Relaxed crystal structures

Cr3Ru (Pm-3n), relaxed in PBEsol:
{"group": "Pm-3n", "cell": {"a": 4.572}, "sites": [["Cr", "6c", 0.25, 0, 0.5], ["Ru", "2a", 0, 0, 0]]}
